Relaxed structures: GeI2 on PtS2

In the stack, the two sheets are strained by up to about 3% to share a cell.

The stack (Ge3I6Pt4S8), relaxed in r2SCAN+rVV10:
21
Lattice="7.1881 0 0 -3.594 6.2251 0 0 0 23.5651" pbc="T T F"
S -0.001 2.075 7.04
S 3.594 2.075 7.04
S -1.797 5.189 7.04
S 1.798 5.185 7.04
Pt 0 0 8.245
Pt 3.595 0 8.246
Pt -1.797 3.114 8.246
Pt 1.796 3.112 8.247
S 5.393 1.045 9.449
S 1.799 1.032 9.453
S 0.003 4.15 9.461
S 3.588 4.148 9.456
I 5.098 0.159 13.041
I 1.506 2.255 13.034
I -2.08 4.321 13.03
Ge 0.311 0.171 14.82
Ge 3.901 2.241 14.817
Ge 0.311 4.323 14.813
I 2.705 0.173 16.595
I -0.89 2.241 16.594
I 2.709 4.32 16.593
